Relaxed structures: Fm-3m Ag(100) on P4/nmm PbBrF(001)

2 cells of Ag(100) on 1 of PbBrF(001), with [010] along [100]; the film is strained by +2.2% and +2.2% in the plane and −3.1% along its normal. The learned potential PET-MAD placed the film on the substrate, for up to three pairs of terminations. DFT then relaxed up to 6 Å on each side of the interface, with the rest of the substrate held and the rest of the film rigid, and the same atoms of each slab alone.

The interface (12 Ag, 6 Br, 6 F and 6 Pb atoms), relaxed in r2SCAN+rVV10:
30
Lattice="4.1742 0 0 0 4.1742 0 0 0 46.08" pbc="T T F"
Br 2.091 0.005 6.518
Pb 4.17 2.081 7.794
F 0.002 0.003 9.258
F 2.092 2.089 9.255
Pb 2.087 0.002 10.714
Br 0 2.087 11.926
Br 2.087 0 14.186
Pb 0 2.087 15.378
F 0 0 16.831
F 2.087 2.087 16.831
Pb 2.087 0 18.283
Br 0 2.087 19.475
Br 2.087 0 21.736
Pb 4.174 2.089 22.936
F 0 0.001 24.383
F 2.087 2.091 24.384
Pb 2.088 0.004 25.829
Br 0.003 2.089 27.037
Ag 3.148 1.003 29.728
Ag 1.13 3.16 29.727
Ag 1.089 1.046 31.672
Ag 3.192 3.118 31.674
Ag 3.185 1.039 33.631
Ag 1.097 3.125 33.631
Ag 1.097 1.039 35.617
Ag 3.184 3.126 35.617
Ag 3.181 1.038 37.605
Ag 1.093 3.125 37.605
Ag 1.093 1.04 39.542
Ag 3.18 3.127 39.542

The slab of P4/nmm PbBrF(001) alone (6 Br, 6 F and 6 Pb atoms), relaxed in r2SCAN+rVV10:
18
Lattice="4.1742 0 0 0 4.1742 0 0 0 34.56" pbc="T T F"
Br 2.091 0.005 6.975
Pb 4.17 2.081 8.251
F 0.002 0.003 9.715
F 2.092 2.089 9.713
Pb 2.087 0.002 11.172
Br 0 2.087 12.383
Br 2.087 0 14.643
Pb 0 2.087 15.835
F 0 0 17.288
F 2.087 2.087 17.288
Pb 2.087 0 18.741
Br 0 2.087 19.933
Br 2.087 0 22.193
Pb 4.172 2.087 23.395
F 4.173 0 24.843
F 2.086 2.087 24.843
Pb 2.087 0 26.286
Br 4.17 2.086 27.549

The strained slab of Fm-3m Ag(100) alone (12 Ag atoms), relaxed in r2SCAN+rVV10:
12
Lattice="4.1742 0 0 0 4.1742 0 0 0 23.04" pbc="T T F"
Ag 3.189 1.042 6.621
Ag 1.102 3.129 6.621
Ag 1.102 1.041 8.567
Ag 3.189 3.128 8.567
Ag 3.19 1.041 10.52
Ag 1.103 3.128 10.52
Ag 1.104 1.041 12.508
Ag 3.191 3.128 12.508
Ag 3.187 1.04 14.495
Ag 1.1 3.127 14.495
Ag 1.099 1.041 16.433
Ag 3.186 3.128 16.433
